Relaxed structures from a DFT study of these cases:
- an O vacancy with added F near the interface of amorphous Al2O3 on amorphous In3GaZn2O8
- an O vacancy near the interface of amorphous Al2O3 on amorphous In3GaZn2O8

They can include metastable forms and reference structures, such as a clean host or a free molecule. Learned potentials proposed many of the starting structures, and made any amorphous part.

A periodic cell (Al52Ga10In30O157Zn20), relaxed in r2SCAN:
269
Lattice="11 0 0 0 11 0 0 0 26.1985" pbc="T T T"
O 7.558 9.507 0.237
O 0.356 10.094 0.195
In 8.197 3.56 0.435
O 5.408 7.162 0.353
In 2.552 3.732 0.645
Zn 3.642 0.335 0.744
Zn 7.008 0.294 0.808
O 9.184 5.237 0.953
Ga 5.691 5.311 0.984
O 6.026 3.233 1.099
In 3.409 7.463 1.118
O 1.285 7.747 1.147
In 9.403 9.121 1.119
O 3.836 5.226 1.391
In 0.081 6.017 1.445
Zn 0.045 2.384 1.645
O 9.171 2.25 1.675
O 3.273 9.679 1.712
O 3.296 2.03 1.869
Zn 1.339 9.758 1.974
O 1.014 3.972 2.251
O 5.868 0.152 2.365
O 9.45 7.489 2.407
O 0.863 0.782 2.586
O 6.5 5.732 2.648
O 8.859 10.558 2.559
Zn 8.436 5.749 2.705
In 5.35 2.144 2.76
O 3.934 7.264 3.147
Zn 4.144 5.203 3.417
Ga 2.362 1.542 3.462
Zn 8.879 2.731 3.525
Ga 10.309 0.076 3.581
O 0.576 6.501 3.604
O 0.236 9.429 3.623
In 4.266 9.462 3.571
O 7.164 1.983 3.928
O 9.425 4.527 3.98
Ga 10.197 7.72 4.126
O 6.159 8.943 4.147
In 7.253 10.724 4.137
O 4.727 3.531 4.162
O 3.599 0.397 4.253
In 0.645 4.425 4.317
Zn 2.318 7.114 4.316
O 10.041 1.536 4.617
In 6.413 6.916 4.578
O 2.661 5.28 4.81
O 1.786 2.582 4.869
O 8.536 7.141 5.005
O 2.956 8.725 5.205
Zn 1.179 9.477 5.372
O 8.877 10.184 5.525
In 6.309 2.894 5.624
O 6.83 5.011 5.656
O 10.856 8.086 5.892
O 6.373 0.516 6.004
In 8.945 5.007 6.047
Zn 4.319 0.523 6.053
In 3.128 3.907 6.218
O 0.098 4.832 6.307
O 5.161 6.963 6.282
In 9.092 1.059 6.481
Zn 1.179 1.563 6.474
O 4.515 2.394 6.624
O 8.122 2.988 6.779
In 8.882 8.438 6.846
O 1.263 10.644 6.85
Zn 0.382 6.562 7.084
In 3.872 8.284 7.133
Zn 5.849 5.489 7.313
O 10.623 1.879 7.503
O 9.35 6.439 7.642
O 4.294 10.344 7.648
O 2.104 2.821 7.727
O 1.782 7.769 7.871
O 7.153 8.802 7.981
In 6.412 10.806 8.045
O 4.156 4.71 8.086
Ga 0.915 9.481 8.205
O 8.331 0.612 8.45
In 3.959 2.536 8.726
O 10.157 9.143 8.751
In 7.761 2.788 8.894
O 6.817 4.831 8.93
O 5.902 1.718 8.998
In 0.34 2.985 9.031
Zn 8.634 5.613 9.23
O 4.338 8.046 9.252
O 9.474 3.891 9.757
Zn 2.298 7.512 9.811
O 1.761 9.684 9.849
In 6.533 8.145 9.866
In 3.882 10.145 9.866
In 4.83 5.209 10.043
O 3.162 1.128 10.1
In 9.178 0.089 10.291
Ga 10.154 8.042 10.286
O 6.012 10.171 10.334
O 1.738 3.642 10.407
O 8.495 7.194 10.413
O 10.756 1.415 10.459
O 0.53 6.875 10.569
Zn 1.366 0.415 10.73
O 4.567 3.282 10.785
Zn 5.957 1.833 11.02
O 7.933 1.775 10.987
O 3.195 6.278 11.07
O 6.011 6.496 11.191
Ga 2.922 2.652 11.579
O 9.929 9.425 11.578
In 1.405 5.252 11.701
In 9.377 3.058 11.848
O 3.68 9.451 11.99
Zn 7.851 6.331 12.102
In 4.479 7.44 12.324
O 1.987 1.23 12.414
Zn 5.559 10.321 12.444
O 5.194 1.172 12.698
O 10.817 4.309 12.734
O 7.947 4.497 12.656
O 6.206 8.571 12.79
O 2.721 4.002 12.868
O 9.981 1.409 13.26
Ga 10.003 8.644 13.268
O 8.682 7.367 13.558
O 0.701 8.046 13.728
In 2.464 9.36 13.659
Ga 0.775 1.292 13.759
O 3.424 7.459 14.074
Ga 5.664 2.029 14.216
O 5.466 3.884 14.211
Al 7.252 4.157 14.212
O 7.503 2.396 14.426
Al 0.143 4.143 14.444
Zn 3.642 4.589 14.356
In 8.612 0.649 14.597
In 7.17 8.473 14.588
O 1.25 10.748 14.621
O 9.473 9.709 14.733
O 6.67 10.576 14.67
O 1.351 5.343 14.858
O 0.848 2.64 14.992
Al 0.871 7 15.154
O 9.695 4.39 15.445
O 7.283 5.529 15.417
O 3.216 9.432 15.73
O 4.032 5.764 15.949
O 10.249 7.188 15.901
Al 3.7 7.659 15.92
O 5.237 1.527 15.994
Al 8.969 5.934 16.014
O 5.665 7.665 15.959
Al 6.268 0.105 16.32
Al 9.811 8.896 16.317
Al 1.867 10.442 16.3
O 3.01 3.489 16.437
Al 5.739 5.781 16.444
O 2.006 7.108 16.463
O 8.107 8.424 16.647
O 8 0.368 16.714
Al 2.321 5.241 16.666
Al 1.341 2.597 16.754
O 2.125 1.046 16.937
O 0.321 9.652 16.977
Al 4.523 2.806 17.067
O 10.49 1.986 17.238
O 0.701 4.31 17.202
Al 9.905 3.785 17.311
O 5.718 4.114 17.302
Al 6.543 8.229 17.505
O 5.639 9.949 17.485
O 8.158 2.973 17.606
O 8.918 5.299 17.682
Al 8.87 1.42 17.753
O 6.605 6.357 17.972
O 4.03 7.777 17.95
Al 7.308 4.424 18.104
O 2.624 10.179 18.272
Al 4.181 9.447 18.379
O 2.603 5.356 18.471
O 4.274 1.842 18.558
Al 0.88 9.569 18.723
Al 2.502 1.012 18.78
O 1.563 2.595 18.819
Al 2.835 6.993 19.026
Al 1.162 4.424 19.108
O 10.222 3.557 19.208
O 1.399 7.981 19.279
O 6.762 8.477 19.258
O 10.196 9.101 19.311
O 9.306 0.891 19.363
Al 10.912 1.912 19.42
O 0.815 0.248 19.495
O 0.079 5.791 19.511
Al 7.207 6.767 19.681
O 7.495 4.682 19.875
Al 9.453 5.058 19.927
Al 10.659 7.448 19.947
O 8.907 6.817 20.041
O 4.498 9.494 20.145
Al 4.778 1.659 20.229
Al 9.42 10.36 20.236
Al 6.282 9.719 20.459
O 3.217 0.823 20.607
O 3.516 6.777 20.689
O 5.968 0.51 20.88
O 1.848 4.311 20.913
O 6.008 6.368 20.929
O 5.774 2.909 21.032
O 7.955 9.981 21.015
O 0.397 1.959 21.203
Al 6.188 4.637 21.313
Al 0.88 0.257 21.418
O 1.812 9.737 21.449
Al 3.529 10.168 21.515
O 9.819 4.688 21.636
Al 2.895 5.485 21.693
O 0.016 7.455 21.691
O 10.3 10.538 21.735
Al 4.892 7.46 21.789
Al 1.306 3.114 22.083
O 6.097 8.802 22.051
Al 6.612 1.677 22.22
O 4.33 4.628 22.305
Al 1.551 8.162 22.402
Al 0.04 5.786 22.535
O 3.508 8.502 22.588
O 8.201 2.374 22.681
Al 7.566 9.571 22.673
O 7.161 4.884 22.841
O 1.828 6.354 22.803
O 2.721 2.447 22.976
Al 8.824 4.204 23.011
O 4.03 10.991 23.114
O 1.028 0.437 23.34
O 0.605 4.082 23.339
O 6.98 0.117 23.399
Al 10.421 10.07 23.417
Al 4.133 3.355 23.492
O 8.966 8.95 23.518
O 5.56 2.295 23.623
O 5.048 6.781 23.568
Al 2.659 0.868 23.782
O 9.724 5.902 23.778
O 0.688 8.86 23.875
Al 6.452 5.865 24.149
Al 4.069 8.116 24.233
Al 8.65 1.666 24.271
Al 5.409 10.952 24.269
Al 9.185 7.41 24.444
O 9.866 0.406 24.555
O 9.359 3.399 24.625
O 7.456 7.194 24.79
O 5.336 9.246 24.808
Al 0.091 3.858 24.992
O 3.99 3.383 25.262
O 2.749 8.051 25.334
Al 0.575 0.61 25.363
O 2.395 0.552 25.456
O 6.416 4.685 25.461
O 7.46 1.835 25.587
Al 5.673 2.612 25.553
Al 0.953 8.435 25.639
O 5.184 0.818 25.798
O 10.206 7.796 25.807
Al 6.489 8.31 25.804
O 0.529 2.335 25.86
O 1.011 4.987 25.968

A periodic cell (Al52Ga10In30O157Zn20), relaxed in r2SCAN:
269
Lattice="11 0 0 0 11 0 0 0 26.1985" pbc="T T T"
O 0.336 10.087 0.229
O 7.543 9.482 0.283
In 8.247 3.554 0.362
O 5.455 7.132 0.401
In 2.535 3.733 0.625
Zn 3.6 0.342 0.755
Zn 6.924 0.256 0.8
O 9.173 5.23 1
Ga 5.704 5.289 0.997
O 6.008 3.262 1.119
In 3.441 7.454 1.118
In 9.415 9.136 1.088
O 1.308 7.75 1.157
O 3.834 5.215 1.407
In 0.06 6.053 1.398
Zn 0.034 2.417 1.628
O 9.164 2.268 1.696
O 3.275 9.679 1.741
O 3.299 2.037 1.909
Zn 1.339 9.74 1.97
O 1.024 3.979 2.261
O 5.849 0.132 2.426
O 9.446 7.507 2.409
O 0.86 0.807 2.581
O 8.857 10.534 2.591
In 5.363 2.148 2.75
O 6.49 5.719 2.698
Zn 8.429 5.749 2.724
O 3.933 7.257 3.165
Zn 4.116 5.164 3.413
Ga 10.329 0.102 3.531
Ga 2.349 1.557 3.482
Zn 8.859 2.722 3.531
O 0.561 6.509 3.608
O 0.244 9.446 3.645
In 4.255 9.457 3.59
O 7.155 1.966 3.956
O 9.411 4.51 4.006
Ga 10.184 7.732 4.124
O 4.716 3.502 4.172
O 6.132 8.93 4.208
In 7.248 10.706 4.152
O 3.5 0.346 4.303
In 0.629 4.433 4.298
Zn 2.304 7.102 4.296
O 10.02 1.503 4.634
In 6.388 6.89 4.583
O 2.655 5.269 4.824
O 1.748 2.575 4.901
O 8.518 7.124 5.005
O 2.931 8.69 5.237
Zn 1.171 9.483 5.387
In 6.268 2.866 5.638
O 8.803 10.156 5.598
O 6.818 4.985 5.677
O 10.828 8.086 5.903
O 6.301 0.492 6
Zn 4.269 0.507 6.068
In 8.93 4.968 6.059
In 3.053 3.906 6.261
O 0.096 4.826 6.292
O 5.135 6.918 6.285
In 9.106 1.035 6.496
Zn 1.134 1.574 6.527
O 4.456 2.389 6.626
O 8.088 2.939 6.774
In 8.851 8.39 6.855
O 1.2 10.634 6.885
Zn 0.355 6.546 7.071
In 3.846 8.225 7.145
Zn 5.822 5.452 7.328
O 10.582 1.916 7.554
O 9.328 6.395 7.65
O 4.262 10.287 7.637
O 2.061 2.811 7.777
O 1.756 7.719 7.892
O 7.126 8.724 7.993
In 6.394 10.739 8.015
O 4.105 4.715 8.093
Ga 0.899 9.433 8.217
O 8.311 0.536 8.424
In 3.935 2.51 8.727
O 10.14 9.09 8.753
O 5.897 1.684 8.94
In 7.749 2.749 8.896
O 6.77 4.791 8.924
In 0.293 2.95 9.162
Zn 8.605 5.539 9.245
O 4.322 7.984 9.248
O 9.397 3.816 9.733
Zn 2.235 7.456 9.863
In 6.512 8.103 9.904
O 1.765 9.607 9.854
In 3.896 10.089 9.854
O 3.167 1.062 10.073
In 4.738 5.178 10.07
In 9.188 0.028 10.22
O 6.027 10.147 10.236
Ga 10.111 7.973 10.289
O 8.447 7.145 10.386
O 10.776 1.282 10.457
O 1.747 3.645 10.452
O 0.476 6.821 10.621
Zn 1.397 0.35 10.73
O 4.551 3.224 10.729
O 7.911 1.642 10.95
Zn 5.917 1.701 10.943
O 3.147 6.273 11.139
O 5.96 6.441 11.166
O 9.833 9.427 11.484
Ga 2.924 2.609 11.593
In 1.365 5.209 11.887
O 3.731 9.455 11.946
In 9.153 2.818 12.121
Zn 7.827 6.326 12.129
O 1.99 1.156 12.416
In 4.49 7.432 12.351
O 5.204 1.146 12.629
O 10.763 3.96 12.6
O 7.87 4.486 12.647
Zn 5.583 10.277 12.559
O 6.302 8.506 12.671
O 2.817 3.947 12.865
Ga 9.947 8.784 13.232
O 9.941 1.333 13.536
O 8.716 7.406 13.478
In 2.448 9.51 13.556
O 0.679 8.288 13.666
Ga 0.759 1.334 13.771
O 1.026 5.569 14.131
O 3.428 7.672 14.068
Ga 5.812 1.874 14.186
Al 7.223 4.129 14.227
O 7.598 2.37 14.34
O 5.485 3.751 14.257
Al 0.063 4.123 14.321
Zn 3.658 4.31 14.464
In 7.256 8.596 14.559
O 6.192 10.446 14.615
O 9.347 9.72 14.71
O 1.329 10.82 14.662
O 0.993 2.76 14.901
Al 0.808 7.059 14.956
In 8.86 0.925 15.443
O 9.663 4.311 15.382
O 7.307 5.557 15.351
O 3.467 9.701 15.67
O 4.982 1.445 15.826
O 10.233 7.188 15.829
O 4.085 5.803 15.9
Al 3.752 7.647 15.873
O 5.702 7.692 15.906
Al 5.028 10.649 15.896
Al 9.004 5.881 15.958
O 2.003 7.042 16.228
O 3.068 3.595 16.342
Al 9.829 8.914 16.265
Al 1.921 10.534 16.333
Al 5.803 5.838 16.408
O 8.13 8.528 16.645
Al 1.374 2.681 16.694
Al 2.431 5.304 16.763
O 2.238 1.149 16.889
Al 4.572 2.826 16.94
O 0.39 9.625 16.899
O 0.776 4.442 17.056
O 10.681 2.068 17.174
O 5.782 4.136 17.194
Al 9.888 3.677 17.293
O 5.5 9.854 17.387
Al 6.58 8.317 17.472
O 8.903 5.217 17.602
O 8.106 2.862 17.704
O 3.925 7.757 17.887
O 6.624 6.419 17.951
Al 7.318 4.409 18.094
O 2.648 10.195 18.148
Al 7.974 1.201 18.218
O 4.304 2.003 18.447
Al 4.156 9.392 18.436
O 2.63 5.387 18.517
Al 2.624 1.15 18.739
Al 0.903 9.591 18.657
O 1.61 2.676 18.755
O 6.57 0.598 19.11
Al 10.904 1.879 19.147
O 10.271 3.588 19.149
Al 1.152 4.44 19.102
Al 2.848 7.007 19.097
O 6.847 8.57 19.225
O 9.346 0.857 19.273
O 1.44 8.033 19.279
O 10.221 9.113 19.268
O 0.874 0.262 19.398
O 0.085 5.829 19.459
Al 7.229 6.85 19.664
O 7.541 4.699 19.843
Al 5.154 1.518 19.947
Al 9.474 5.073 19.912
Al 10.689 7.477 19.94
O 8.934 6.841 20.032
O 4.573 9.485 20.132
Al 9.465 10.373 20.219
Al 6.381 9.982 20.299
O 3.401 0.89 20.404
O 3.553 6.791 20.708
O 5.935 2.852 20.949
O 1.828 4.369 20.921
O 6.034 6.368 20.895
O 0.445 1.949 21.1
O 7.986 10.201 21.06
Al 0.935 0.269 21.287
Al 6.236 4.618 21.26
O 5.649 0.398 21.38
O 2.022 9.902 21.515
Al 3.782 10.435 21.486
O 9.849 4.687 21.621
Al 2.942 5.489 21.71
O 0.137 7.48 21.66
O 10.418 10.473 21.678
Al 4.965 7.532 21.758
Al 1.306 3.1 22.029
O 6.198 8.807 22.015
Al 6.535 1.716 22.27
O 4.361 4.563 22.267
Al 1.685 8.221 22.388
Al 0.112 5.795 22.524
O 3.576 8.474 22.608
O 8.182 2.313 22.692
Al 7.59 9.612 22.663
O 7.206 4.851 22.809
O 1.891 6.359 22.835
O 2.697 2.392 22.962
Al 8.847 4.108 22.965
O 0.626 4.054 23.319
O 3.98 10.972 23.278
O 0.929 0.459 23.449
Al 10.492 10.095 23.391
Al 4.099 3.321 23.475
O 9.018 8.956 23.471
O 7.074 0.114 23.595
O 5.113 6.751 23.57
O 5.56 2.326 23.673
Al 2.586 0.838 23.834
O 9.821 5.922 23.777
O 0.75 8.865 23.872
Al 6.514 5.833 24.121
Al 4.106 8.07 24.227
Al 8.492 1.473 24.251
Al 5.41 10.914 24.329
Al 9.238 7.424 24.4
O 9.8 0.341 24.606
O 9.337 3.395 24.613
O 7.517 7.162 24.798
O 5.356 9.206 24.849
Al 0.066 3.865 24.953
O 3.962 3.383 25.263
Al 0.508 0.626 25.369
O 2.792 8.029 25.358
O 2.335 0.589 25.529
O 6.438 4.666 25.462
O 7.43 1.832 25.643
Al 5.661 2.636 25.566
Al 0.985 8.432 25.623
O 10.235 7.785 25.808
Al 6.526 8.261 25.8
O 5.179 0.813 25.854
O 0.485 2.357 25.875
O 0.989 4.981 25.966

A periodic cell (Al52Ga10In30O157Zn20, charge +1, net moment 1 μB), relaxed in r2SCAN:
269
Lattice="11 0 0 0 11 0 0 0 26.1985" pbc="T T T"
O 0.315 10.055 0.222
O 7.535 9.463 0.283
In 8.229 3.53 0.385
O 5.439 7.114 0.391
In 2.53 3.734 0.639
Zn 6.923 0.24 0.809
Zn 3.586 0.34 0.767
O 9.166 5.213 0.984
Ga 5.697 5.277 0.995
O 6.006 3.248 1.13
In 3.432 7.446 1.113
In 9.403 9.106 1.093
O 1.299 7.727 1.15
O 3.83 5.21 1.411
In 0.058 6.026 1.411
Zn 0.036 2.406 1.636
O 9.168 2.248 1.701
O 3.268 9.669 1.733
O 3.297 2.037 1.911
Zn 1.333 9.718 1.963
O 1.014 3.978 2.261
O 5.847 0.126 2.433
O 9.45 7.482 2.412
O 0.865 0.789 2.573
O 8.859 10.52 2.585
O 6.491 5.714 2.692
Zn 8.43 5.731 2.715
In 5.353 2.141 2.768
O 3.944 7.263 3.154
Zn 4.136 5.181 3.412
Ga 10.328 0.088 3.53
Ga 2.348 1.54 3.477
Zn 8.873 2.727 3.532
O 0.574 6.506 3.612
O 0.246 9.433 3.637
In 4.277 9.46 3.571
O 7.165 1.969 3.941
O 9.427 4.515 4.001
Ga 10.198 7.726 4.125
O 4.725 3.519 4.19
O 6.15 8.931 4.203
In 7.266 10.705 4.152
O 3.533 0.357 4.292
In 0.646 4.433 4.31
Zn 2.317 7.11 4.289
O 10.042 1.507 4.618
In 6.412 6.896 4.575
O 2.665 5.279 4.818
O 1.771 2.576 4.889
O 8.537 7.131 5.015
O 2.953 8.699 5.225
Zn 1.189 9.482 5.374
In 6.314 2.872 5.631
O 8.844 10.163 5.582
O 6.846 4.99 5.67
O 10.851 8.089 5.906
O 6.347 0.494 6
Zn 4.314 0.502 6.054
In 8.953 4.996 6.056
In 3.13 3.89 6.204
O 0.103 4.831 6.303
O 5.164 6.924 6.275
In 9.15 1.042 6.484
Zn 1.178 1.577 6.521
O 4.513 2.379 6.621
O 8.134 2.953 6.763
In 8.88 8.406 6.852
O 1.216 10.642 6.864
Zn 0.387 6.553 7.071
In 3.873 8.232 7.127
Zn 5.862 5.466 7.32
O 10.625 1.918 7.556
O 4.304 10.29 7.623
O 2.116 2.834 7.742
O 9.358 6.419 7.661
O 1.78 7.739 7.886
O 7.165 8.74 7.999
In 6.431 10.756 8.02
O 4.16 4.719 8.084
Ga 0.921 9.449 8.204
O 8.351 0.549 8.406
In 3.994 2.544 8.709
O 10.166 9.133 8.783
O 5.944 1.698 8.95
In 7.786 2.765 8.868
O 6.82 4.82 8.928
In 0.372 3.007 9.105
O 4.358 7.985 9.23
Zn 8.642 5.578 9.257
O 9.45 3.841 9.733
Zn 2.281 7.497 9.848
O 1.794 9.655 9.831
In 3.923 10.107 9.824
In 6.553 8.105 9.897
O 3.225 1.093 10.03
In 4.791 5.226 10.055
In 9.262 0.061 10.189
O 6.047 10.137 10.25
Ga 10.148 8.014 10.32
O 1.804 3.696 10.426
O 8.495 7.16 10.435
O 10.824 1.36 10.452
O 0.533 6.886 10.637
Zn 1.455 0.419 10.672
O 4.612 3.269 10.722
O 7.969 1.676 10.913
Zn 5.984 1.79 10.967
O 3.2 6.312 11.124
O 6.005 6.475 11.199
O 9.855 9.477 11.509
Ga 2.99 2.676 11.563
In 9.286 2.928 11.903
In 1.437 5.276 11.87
O 3.725 9.471 11.926
Zn 7.862 6.332 12.186
O 2.105 1.19 12.367
In 4.508 7.462 12.364
Zn 5.595 10.314 12.443
O 10.812 4.084 12.532
O 5.316 1.168 12.641
O 7.924 4.463 12.669
O 6.28 8.566 12.724
O 2.868 4 12.849
Ga 9.931 8.87 13.266
O 10.053 1.441 13.396
O 8.693 7.498 13.531
In 2.446 9.53 13.541
Ga 0.869 1.403 13.678
O 0.649 8.351 13.723
O 1.041 5.622 14.144
O 3.415 7.702 14.069
Al 7.269 4.073 14.246
Ga 5.901 1.744 14.285
O 5.545 3.648 14.268
Al 0.072 4.183 14.257
O 7.657 2.33 14.538
Zn 3.74 4.252 14.454
In 7.214 8.693 14.588
O 1.335 10.881 14.632
O 6.174 10.551 14.685
O 1.051 2.832 14.807
O 9.363 9.849 14.764
Al 0.778 7.093 14.979
In 9.188 1.09 15.315
O 9.659 4.356 15.307
O 7.281 5.543 15.342
O 3.426 9.706 15.698
O 4.932 1.446 15.9
O 4.072 5.798 15.875
Al 8.976 5.888 15.926
O 10.192 7.219 15.859
Al 3.729 7.648 15.871
O 5.681 7.711 15.915
Al 4.974 10.662 15.947
O 1.982 7.038 16.244
O 3.038 3.582 16.345
Al 9.8 8.944 16.291
Al 1.877 10.538 16.32
Al 5.786 5.844 16.397
Al 1.329 2.666 16.601
Al 2.416 5.29 16.724
O 8.089 8.629 16.659
O 10.534 2.056 16.818
O 2.159 1.145 16.905
O 0.36 9.651 16.915
Al 4.527 2.822 16.992
O 0.734 4.39 17.061
Al 9.869 3.666 17.236
O 5.728 4.146 17.217
O 5.458 9.858 17.425
Al 6.548 8.333 17.485
O 8.867 5.167 17.556
O 8.023 2.802 17.663
O 6.624 6.424 17.936
O 3.897 7.748 17.889
Al 7.282 4.393 18.071
O 2.604 10.203 18.181
Al 7.885 1.312 18.492
O 4.211 2.008 18.509
O 2.603 5.358 18.487
Al 4.108 9.38 18.455
Al 0.873 9.58 18.684
Al 2.546 1.117 18.764
O 1.474 2.615 18.765
O 10.172 3.498 19.095
Al 1.143 4.412 19.067
Al 2.82 6.979 19.079
O 6.48 0.594 19.173
O 1.391 7.985 19.243
O 6.819 8.564 19.241
O 9.326 0.856 19.344
O 10.184 9.081 19.268
Al 10.883 1.873 19.408
O 0.041 5.756 19.438
O 0.813 0.237 19.472
Al 7.199 6.844 19.654
O 7.515 4.631 19.825
Al 9.427 5.016 19.9
Al 10.66 7.422 19.914
Al 5.043 1.497 20.02
O 8.906 6.79 20
O 4.528 9.459 20.147
Al 6.325 9.942 20.349
Al 9.445 10.32 20.252
O 3.31 0.854 20.461
O 3.526 6.763 20.69
O 1.818 4.32 20.9
O 6.012 6.33 20.875
O 5.902 2.812 20.971
O 7.948 10.202 21.072
O 0.4 1.925 21.188
Al 6.211 4.582 21.259
Al 0.922 0.224 21.395
O 5.584 0.363 21.419
O 1.972 9.815 21.496
Al 3.727 10.359 21.529
O 9.828 4.634 21.601
O 0.1 7.431 21.637
Al 2.921 5.459 21.692
O 10.381 10.438 21.71
Al 4.946 7.492 21.754
O 6.186 8.772 21.998
Al 1.306 3.094 22.062
Al 6.511 1.671 22.301
O 4.34 4.543 22.261
Al 1.649 8.175 22.381
Al 0.077 5.765 22.513
O 3.569 8.459 22.595
O 8.161 2.295 22.689
Al 7.56 9.595 22.679
O 7.18 4.832 22.802
O 1.866 6.329 22.813
O 2.685 2.391 22.989
Al 8.823 4.102 22.969
O 0.602 4.052 23.325
O 3.941 10.937 23.309
O 0.95 0.419 23.41
Al 10.453 10.043 23.416
Al 4.093 3.319 23.493
O 8.981 8.923 23.484
O 7.042 0.099 23.592
O 5.092 6.729 23.556
O 5.539 2.308 23.688
O 9.767 5.884 23.749
Al 2.579 0.842 23.865
O 0.718 8.82 23.866
Al 6.489 5.81 24.121
Al 4.095 8.056 24.221
Al 8.508 1.497 24.262
Al 5.388 10.898 24.344
Al 9.209 7.385 24.408
O 9.803 0.331 24.592
O 9.32 3.362 24.608
O 7.491 7.133 24.802
O 5.351 9.183 24.841
Al 0.047 3.844 24.964
O 3.949 3.372 25.277
O 2.776 8.011 25.344
Al 0.487 0.602 25.39
O 2.304 0.579 25.547
O 6.417 4.639 25.457
O 7.423 1.811 25.648
Al 5.651 2.622 25.578
Al 0.968 8.396 25.621
O 10.218 7.75 25.802
Al 6.514 8.244 25.803
O 5.162 0.8 25.864
O 0.455 2.334 25.871
O 0.976 4.963 25.964
